Relaxed point defects in Ba4HfO6 (R-3c)

Each is one defect in a periodic cell, named by the atoms that it adds and removes. Nearby atoms may have rearranged, and its site needn't be the most stable one. Unless it was free, the lattice is the bulk crystal's, which may come from another functional.

Zn in place of one Hf atom (Ba24Hf5O36Zn, atomic moments summing to 1.7 μB), relaxed in r2SCAN:
66
Lattice="5.1954 8.9987 0 10.3908 0 0 0 0 -12.9094" pbc="T T T"
O 9.37 4.61 -11.976
O 12.101 5.812 -11.978
O 9.696 7.575 -11.979
Ba 5.198 3.006 -11.837
Ba 11.8 2.958 -11.849
Ba 7.053 6.297 -11.843
Ba 12.314 8.741 -11.846
O 1.736 0.162 -11.688
O 9.376 1.422 -11.679
O 4.461 7.392 -11.673
Hf 10.39 5.998 -10.758
O 6.233 1.625 -9.839
O 3.484 2.784 -9.84
O 5.866 4.582 -9.835
Ba 8.516 3.264 -9.666
Ba 13.695 5.736 -9.664
Ba 5.197 8.991 -9.74
Ba 8.963 8.994 -9.666
O 11.081 4.426 -9.52
O 8.683 6.187 -9.521
O 11.41 7.386 -9.522
Hf 5.195 2.998 -8.614
O 9.703 1.57 -7.692
O 14.569 7.613 -7.685
O 6.902 8.807 -7.686
Ba 7.09 0.255 -7.533
Ba 1.868 2.74 -7.537
Ba 6.627 6.005 -7.536
Ba 10.389 6.002 -7.521
O 4.518 1.413 -7.389
O 6.905 3.203 -7.388
O 4.162 4.371 -7.383
Hf -0.001 0 -6.454
O 11.424 4.625 -5.524
O 8.68 5.795 -5.522
O 11.066 7.583 -5.522
Ba 5.199 2.99 -5.388
Ba 8.957 2.992 -5.379
Ba 13.717 6.26 -5.373
Ba 8.498 8.745 -5.369
O 8.686 0.191 -5.219
O 1.018 1.387 -5.223
O 5.885 7.428 -5.22
Hf 10.39 6 -4.295
O 4.177 1.614 -3.386
O 6.905 2.811 -3.385
O 4.506 4.572 -3.391
Ba 0.004 0.002 -3.169
Ba 6.617 0.002 -3.245
Ba 1.893 3.261 -3.241
Ba 7.068 5.738 -3.243
O 9.72 4.413 -3.076
O 12.102 6.212 -3.07
O 9.352 7.37 -3.069
Hf 5.195 3.001 -2.15
O 11.123 1.603 -1.235
O 6.212 7.571 -1.229
O 13.851 8.836 -1.223
Ba 3.271 0.256 -1.066
Ba 8.532 2.703 -1.058
Ba 3.783 6.04 -1.062
Ba 10.391 5.991 -1.072
O 5.89 1.423 -0.93
O 3.486 3.186 -0.928
O 6.216 4.39 -0.932
Zn 10.389 0.001 0

Zn in place of one Hf atom (Ba24Hf5O36Zn, charge -1, atomic moments summing to 0.9 μB), loosely relaxed in r2SCAN:
66
Lattice="5.1954 8.9987 0 10.3908 0 0 0 0 -12.9094" pbc="T T T"
Zn 10.328 0.104 -12.869
O 9.352 4.649 -12
O 12.065 5.83 -12.004
O 9.669 7.606 -11.97
Ba 11.776 2.973 -11.863
Ba 7.022 6.328 -11.921
O 1.654 0.19 -11.755
Ba 5.196 2.972 -11.833
Ba 12.313 8.749 -11.84
O 9.275 1.488 -11.585
O 4.462 7.311 -11.604
Hf 10.364 6.014 -10.774
Ba 10.371 0.01 -9.752
O 6.195 1.603 -9.808
O 3.472 2.779 -9.832
O 5.861 4.55 -9.823
Ba 3.757 0.005 -9.663
Ba 8.499 3.272 -9.687
Ba 13.679 5.727 -9.692
O 11.053 4.426 -9.55
O 8.672 6.22 -9.519
O 11.405 7.394 -9.53
Hf 5.185 2.993 -8.595
O 9.691 1.575 -7.665
O 14.554 7.617 -7.686
O 6.893 8.811 -7.699
Ba 6.63 6.004 -7.556
Ba 7.085 0.257 -7.526
Ba 1.859 2.733 -7.543
Ba 10.416 5.989 -7.541
O 4.493 1.406 -7.365
O 6.888 3.189 -7.362
O 4.149 4.37 -7.377
Hf 5.195 8.993 -6.443
O 8.708 5.817 -5.564
O 11.108 7.582 -5.558
O 11.439 4.613 -5.54
Ba 5.181 2.994 -5.37
Ba 8.953 2.99 -5.358
Ba 13.729 6.259 -5.371
Ba 8.499 8.748 -5.371
O 8.696 0.185 -5.203
O 1.024 1.379 -5.226
O 5.896 7.413 -5.246
Hf 10.409 6.007 -4.326
O 4.16 1.614 -3.384
O 6.904 2.773 -3.383
O 4.529 4.571 -3.374
Ba 7.09 5.714 -3.253
Ba 6.621 0.002 -3.241
Ba 1.898 3.272 -3.224
O 9.721 4.447 -3.097
O 12.117 6.214 -3.078
O 9.416 7.403 -3.13
Ba 5.233 8.985 -3.127
Hf 5.198 2.987 -2.137
O 6.381 7.454 -1.407
O 11.102 1.7 -1.295
O 13.907 8.828 -1.171
Ba 3.239 0.24 -1.088
Ba 10.364 6.042 -1.094
Ba 3.82 6.055 -1.052
Ba 8.534 2.71 -1.039
O 5.889 1.397 -0.936
O 3.496 3.19 -0.916
O 6.217 4.347 -0.913

Zn in place of one Hf atom (Ba64Hf15O96Zn, charge -2), relaxed in r2SCAN:
176
Lattice="-10.3908 5.9991 8.6063 -10.3908 -5.9991 -8.6063 0 -11.9983 8.6063" pbc="T T T"
Ba -10.389 -6.002 -5.521
Hf -5.196 -2.999 -4.302
O -11.415 -7.385 -3.391
O -8.681 -6.194 -3.391
O -11.078 -4.422 -3.394
Ba -8.953 -8.991 -3.247
Ba -13.701 -5.75 -3.248
Ba -8.52 -3.258 -3.248
O -11.411 -10.622 -3.058
O -5.879 -4.57 -3.059
O -13.883 -2.806 -3.061
Hf -10.392 -6 -2.204
O -6.898 -9.194 -1.234
O -14.906 -7.427 -1.234
O -9.372 -1.376 -1.234
Ba -10.398 -12.046 -1.078
Ba -12.261 -8.747 -1.087
Ba -7.079 -6.245 -1.087
Ba -15.623 -2.971 -1.079
Ba -11.835 -3.007 -1.087
Ba -5.152 -2.984 -1.078
O -9.706 -7.576 -0.935
O -12.101 -5.804 -0.937
O -9.37 -4.616 -0.937
Hf -5.196 -8.999 0
Hf -10.392 0 0
O -11.429 -13.366 0.939
O -8.687 -12.184 0.924
O -11.072 -10.417 0.91
O -16.6 -4.384 0.923
O -6.228 -4.38 0.911
O -13.877 -3.204 0.91
O -3.496 -3.214 0.939
O -16.251 -1.42 0.937
O -5.889 -1.43 0.923
Ba -9.024 -15.101 1.039
Ba -18.958 -2.627 1.036
Ba -3.195 -0.267 1.04
Ba -13.705 -11.758 1.077
Ba -8.52 -9.259 1.062
Ba -14.152 -5.991 1.063
Ba -10.393 -5.999 1.055
Ba -3.748 -5.989 1.076
Ba -8.505 -2.748 1.063
Ba -13.723 -0.251 1.076
O -5.886 -10.578 1.223
O -13.876 -8.802 1.225
O -16.61 -7.613 1.224
O -6.223 -7.616 1.225
O -11.077 -1.581 1.225
O -8.68 0.192 1.223
O -11.508 -16.534 1.3
O -0.714 -1.712 1.311
O -18.941 0.24 1.311
Hf -10.39 -12.006 2.146
Hf -15.595 -2.998 2.145
Hf -5.192 -2.995 2.146
O -6.906 -15.177 3.1
O -14.893 -13.423 3.07
O -9.371 -7.381 3.073
O -12.1 -6.194 3.074
O -1.712 -6.187 3.071
O -20.084 -4.427 3.1
O -9.707 -4.424 3.073
O -14.568 1.613 3.071
O -4.181 1.608 3.096
Ba -12.263 -14.763 3.221
Ba -7.085 -12.271 3.217
Ba -15.584 -8.984 3.232
Ba -11.826 -9.001 3.225
Ba -5.211 -9.004 3.231
Ba -17.477 -5.726 3.217
Ba -7.076 -5.741 3.224
Ba -12.275 -3.257 3.224
Ba -1.869 -3.241 3.223
Ba -17.041 0.004 3.223
Ba -10.38 -0.01 3.232
Ba -6.614 0 3.217
O -9.709 -13.561 3.389
O -12.103 -11.776 3.376
O -9.368 -10.608 3.378
O -14.896 -4.582 3.379
O -4.535 -4.593 3.377
O -17.281 -2.809 3.388
O -6.914 -2.807 3.379
O -14.538 -1.629 3.375
O -4.186 -1.627 3.388
Hf -10.392 -5.999 4.303
Hf -0.001 -5.999 4.304
Hf -5.195 2.999 4.302
O -16.599 -10.372 5.218
O -6.245 -10.37 5.23
O -13.871 -9.192 5.228
O -3.502 -9.188 5.218
O -16.25 -7.406 5.23
O -5.888 -7.417 5.227
O -11.417 -1.391 5.228
O -8.681 -0.224 5.231
O -11.075 1.562 5.218
Ba -14.171 -11.999 5.389
Ba -10.403 -11.988 5.375
Ba -3.74 -12.001 5.385
Ba -18.915 -8.758 5.384
Ba -8.51 -8.742 5.382
Ba -13.709 -6.258 5.382
Ba -3.307 -6.27 5.389
Ba -15.573 -2.994 5.374
Ba -8.959 -2.998 5.382
Ba -5.201 -3.013 5.375
Ba -13.698 0.274 5.39
Ba -8.519 2.762 5.383
O -16.598 -13.607 5.506
O -6.214 -13.61 5.537
O -11.077 -7.575 5.533
O -0.7 -7.572 5.508
O -19.072 -5.812 5.536
O -8.685 -5.805 5.533
O -11.414 -4.618 5.533
O -5.887 1.423 5.535
O -13.875 3.182 5.508
Hf -15.593 -9.005 6.461
Hf -5.19 -9 6.46
Hf -10.394 0.007 6.461
O -1.833 -12.235 7.302
O -20.071 -10.289 7.3
O -9.265 4.526 7.296
O -12.104 -12.191 7.383
O -9.707 -10.418 7.381
O -14.561 -4.383 7.381
O -4.174 -4.386 7.383
O -6.908 -3.197 7.382
O -14.898 -1.421 7.383
Ba -7.062 -11.748 7.53
Ba -12.279 -9.251 7.543
Ba -17.034 -6.009 7.53
Ba -6.633 -6.007 7.544
Ba -12.263 -2.739 7.544
Ba -7.079 -0.241 7.531
Ba -17.594 -11.733 7.57
Ba -1.828 -9.364 7.565
Ba -10.392 -6 7.552
Ba -11.755 3.104 7.57
O -14.895 -10.568 7.684
O -4.532 -10.579 7.669
O -17.288 -8.783 7.669
O -6.907 -8.795 7.695
O -14.556 -7.619 7.696
O -4.184 -7.614 7.682
O -9.713 -1.583 7.697
O -12.097 0.186 7.684
O -9.355 1.366 7.668
Zn -0.014 -11.986 8.608
Hf -5.196 -3 8.607
O -11.414 -7.382 9.544
O -8.683 -6.194 9.543
O -11.078 -4.423 9.543
Ba -15.63 -9.015 9.685
Ba -8.948 -8.992 9.693
Ba -5.161 -9.027 9.684
Ba -13.704 -5.754 9.694
Ba -8.523 -3.252 9.693
Ba -10.384 0.049 9.685
O -11.412 -10.622 9.84
O -5.878 -4.571 9.841
O -13.885 -2.804 9.84
Hf -10.391 -5.999 10.811
O -6.898 -9.193 11.666
O -14.904 -7.426 11.667
O -9.373 -1.377 11.666
Ba -12.262 -8.74 11.855
Ba -7.082 -6.249 11.854
Ba -11.829 -3.008 11.854
O -9.704 -7.578 11.999
O -12.101 -5.805 12
O -9.368 -4.615 11.998
Ba -10.389 -5.999 14.128
